Relaxed structures from a DFT study of a single Cu adatom on two layers of pseudomorphic Ni on Cu(111)

They can include metastable forms and reference structures, such as a clean host or a free molecule. Learned potentials proposed many of the starting structures, and made any amorphous part.

A clean slab (Cu48Ni32, net moment 26.8 μB), relaxed in r2SCAN+rVV10 with the first 32 atoms held:
80
Lattice="10.0709 0 0 5.0354 8.7217 0 0 0 23.7" pbc="T T F"
Cu 1.259 0.727 2
Cu 3.777 0.727 2
Cu 6.294 0.727 2
Cu 8.812 0.727 2
Cu 2.518 2.907 2
Cu 5.035 2.907 2
Cu 7.553 2.907 2
Cu 10.071 2.907 2
Cu 3.777 5.088 2
Cu 6.294 5.088 2
Cu 8.812 5.088 2
Cu 11.33 5.088 2
Cu 5.035 7.268 2
Cu 7.553 7.268 2
Cu 10.071 7.268 2
Cu 12.589 7.268 2
Cu 2.518 1.454 4.056
Cu 5.035 1.454 4.056
Cu 7.553 1.454 4.056
Cu 10.071 1.454 4.056
Cu 3.777 3.634 4.056
Cu 6.294 3.634 4.056
Cu 8.812 3.634 4.056
Cu 11.33 3.634 4.056
Cu 5.035 5.814 4.056
Cu 7.553 5.814 4.056
Cu 10.071 5.814 4.056
Cu 12.589 5.814 4.056
Cu 6.294 7.995 4.056
Cu 8.812 7.995 4.056
Cu 11.33 7.995 4.056
Cu 13.848 7.995 4.056
Cu 0 0 6.1
Cu 2.518 0 6.1
Cu 5.035 0 6.1
Cu 7.553 0 6.1
Cu 1.259 2.18 6.1
Cu 3.777 2.18 6.1
Cu 6.294 2.18 6.1
Cu 8.812 2.18 6.1
Cu 2.518 4.361 6.1
Cu 5.035 4.361 6.1
Cu 7.553 4.361 6.1
Cu 10.071 4.361 6.1
Cu 3.777 6.541 6.1
Cu 6.294 6.541 6.1
Cu 8.812 6.541 6.1
Cu 11.33 6.541 6.1
Ni 1.259 0.727 8.133
Ni 3.777 0.727 8.133
Ni 6.294 0.727 8.133
Ni 8.812 0.727 8.133
Ni 2.518 2.907 8.133
Ni 5.035 2.907 8.133
Ni 7.553 2.907 8.133
Ni 10.071 2.907 8.133
Ni 3.777 5.088 8.133
Ni 6.294 5.088 8.133
Ni 8.812 5.088 8.133
Ni 11.33 5.088 8.133
Ni 5.035 7.268 8.133
Ni 7.553 7.268 8.133
Ni 10.071 7.268 8.133
Ni 12.589 7.268 8.133
Ni 2.518 1.454 10.063
Ni 5.035 1.454 10.063
Ni 7.553 1.454 10.063
Ni 10.071 1.454 10.063
Ni 3.777 3.634 10.063
Ni 6.294 3.634 10.063
Ni 8.812 3.634 10.063
Ni 11.33 3.634 10.063
Ni 5.035 5.814 10.063
Ni 7.553 5.814 10.063
Ni 10.071 5.814 10.063
Ni 12.589 5.814 10.063
Ni 6.294 7.995 10.063
Ni 8.812 7.995 10.063
Ni 11.33 7.995 10.063
Ni 13.848 7.995 10.063

A clean slab (Cu48Ni32, net moment 19.7 μB), relaxed in PBEsol with the first 32 atoms held:
80
Lattice="10.08 0 0 5.04 8.7295 0 0 0 23.7213" pbc="T T F"
Cu 1.26 0.727 2.002
Cu 3.78 0.727 2.002
Cu 6.3 0.727 2.002
Cu 8.82 0.727 2.002
Cu 2.52 2.91 2.002
Cu 5.04 2.91 2.002
Cu 7.56 2.91 2.002
Cu 10.08 2.91 2.002
Cu 3.78 5.092 2.002
Cu 6.3 5.092 2.002
Cu 8.82 5.092 2.002
Cu 11.34 5.092 2.002
Cu 5.04 7.275 2.002
Cu 7.56 7.275 2.002
Cu 10.08 7.275 2.002
Cu 12.6 7.275 2.002
Cu 2.52 1.455 4.059
Cu 5.04 1.455 4.059
Cu 7.56 1.455 4.059
Cu 10.08 1.455 4.059
Cu 3.78 3.637 4.059
Cu 6.3 3.637 4.059
Cu 8.82 3.637 4.059
Cu 11.34 3.637 4.059
Cu 5.04 5.82 4.059
Cu 7.56 5.82 4.059
Cu 10.08 5.82 4.059
Cu 12.6 5.82 4.059
Cu 6.3 8.002 4.059
Cu 8.82 8.002 4.059
Cu 11.34 8.002 4.059
Cu 13.86 8.002 4.059
Cu 0 0 6.108
Cu 2.52 0 6.108
Cu 5.04 0 6.108
Cu 7.56 0 6.108
Cu 1.26 2.182 6.108
Cu 3.78 2.182 6.108
Cu 6.3 2.182 6.108
Cu 8.82 2.182 6.108
Cu 2.52 4.365 6.108
Cu 5.04 4.365 6.108
Cu 7.56 4.365 6.108
Cu 10.08 4.365 6.108
Cu 3.78 6.547 6.108
Cu 6.3 6.547 6.108
Cu 8.82 6.547 6.108
Cu 11.34 6.547 6.108
Ni 1.26 0.727 8.127
Ni 3.78 0.727 8.127
Ni 6.3 0.727 8.127
Ni 8.82 0.727 8.127
Ni 2.52 2.91 8.127
Ni 5.04 2.91 8.127
Ni 7.56 2.91 8.127
Ni 10.08 2.91 8.127
Ni 3.78 5.092 8.127
Ni 6.3 5.092 8.127
Ni 8.82 5.092 8.127
Ni 11.34 5.092 8.127
Ni 5.04 7.275 8.127
Ni 7.56 7.275 8.127
Ni 10.08 7.275 8.127
Ni 12.6 7.275 8.127
Ni 2.52 1.455 10.053
Ni 5.04 1.455 10.053
Ni 7.56 1.455 10.053
Ni 10.08 1.455 10.053
Ni 3.78 3.637 10.053
Ni 6.3 3.637 10.053
Ni 8.82 3.637 10.053
Ni 11.34 3.637 10.053
Ni 5.04 5.82 10.053
Ni 7.56 5.82 10.053
Ni 10.08 5.82 10.053
Ni 12.6 5.82 10.053
Ni 6.3 8.002 10.053
Ni 8.82 8.002 10.053
Ni 11.34 8.002 10.053
Ni 13.86 8.002 10.053

A clean slab (Cu48Ni32, net moment 22 μB), relaxed in RPBE with the first 32 atoms held:
80
Lattice="10.3891 0 0 5.1946 8.9972 0 0 0 24.4489" pbc="T T F"
Cu 1.299 0.75 2.063
Cu 3.896 0.75 2.063
Cu 6.493 0.75 2.063
Cu 9.091 0.75 2.063
Cu 2.597 2.999 2.063
Cu 5.195 2.999 2.063
Cu 7.792 2.999 2.063
Cu 10.389 2.999 2.063
Cu 3.896 5.248 2.063
Cu 6.493 5.248 2.063
Cu 9.091 5.248 2.063
Cu 11.688 5.248 2.063
Cu 5.195 7.498 2.063
Cu 7.792 7.498 2.063
Cu 10.389 7.498 2.063
Cu 12.986 7.498 2.063
Cu 2.597 1.5 4.184
Cu 5.195 1.5 4.184
Cu 7.792 1.5 4.184
Cu 10.389 1.5 4.184
Cu 3.896 3.749 4.184
Cu 6.493 3.749 4.184
Cu 9.091 3.749 4.184
Cu 11.688 3.749 4.184
Cu 5.195 5.998 4.184
Cu 7.792 5.998 4.184
Cu 10.389 5.998 4.184
Cu 12.986 5.998 4.184
Cu 6.493 8.248 4.184
Cu 9.091 8.248 4.184
Cu 11.688 8.248 4.184
Cu 14.285 8.248 4.184
Cu 0 0 6.293
Cu 2.597 0 6.293
Cu 5.195 0 6.293
Cu 7.792 0 6.293
Cu 1.299 2.249 6.293
Cu 3.896 2.249 6.293
Cu 6.493 2.249 6.293
Cu 9.091 2.249 6.293
Cu 2.597 4.499 6.293
Cu 5.195 4.499 6.293
Cu 7.792 4.499 6.293
Cu 10.389 4.499 6.293
Cu 3.896 6.748 6.293
Cu 6.493 6.748 6.293
Cu 9.091 6.748 6.293
Cu 11.688 6.748 6.293
Ni 1.299 0.75 8.371
Ni 3.896 0.75 8.371
Ni 6.493 0.75 8.371
Ni 9.091 0.75 8.371
Ni 2.597 2.999 8.371
Ni 5.195 2.999 8.371
Ni 7.792 2.999 8.371
Ni 10.389 2.999 8.371
Ni 3.896 5.248 8.371
Ni 6.493 5.248 8.371
Ni 9.091 5.248 8.371
Ni 11.688 5.248 8.371
Ni 5.195 7.498 8.371
Ni 7.792 7.498 8.371
Ni 10.389 7.498 8.371
Ni 12.986 7.498 8.371
Ni 2.597 1.5 10.338
Ni 5.195 1.5 10.338
Ni 7.792 1.5 10.338
Ni 10.389 1.5 10.338
Ni 3.896 3.749 10.338
Ni 6.493 3.749 10.338
Ni 9.091 3.749 10.338
Ni 11.688 3.749 10.338
Ni 5.195 5.998 10.338
Ni 7.792 5.998 10.338
Ni 10.389 5.998 10.338
Ni 12.986 5.998 10.338
Ni 6.493 8.248 10.338
Ni 9.091 8.248 10.338
Ni 11.688 8.248 10.338
Ni 14.285 8.248 10.338
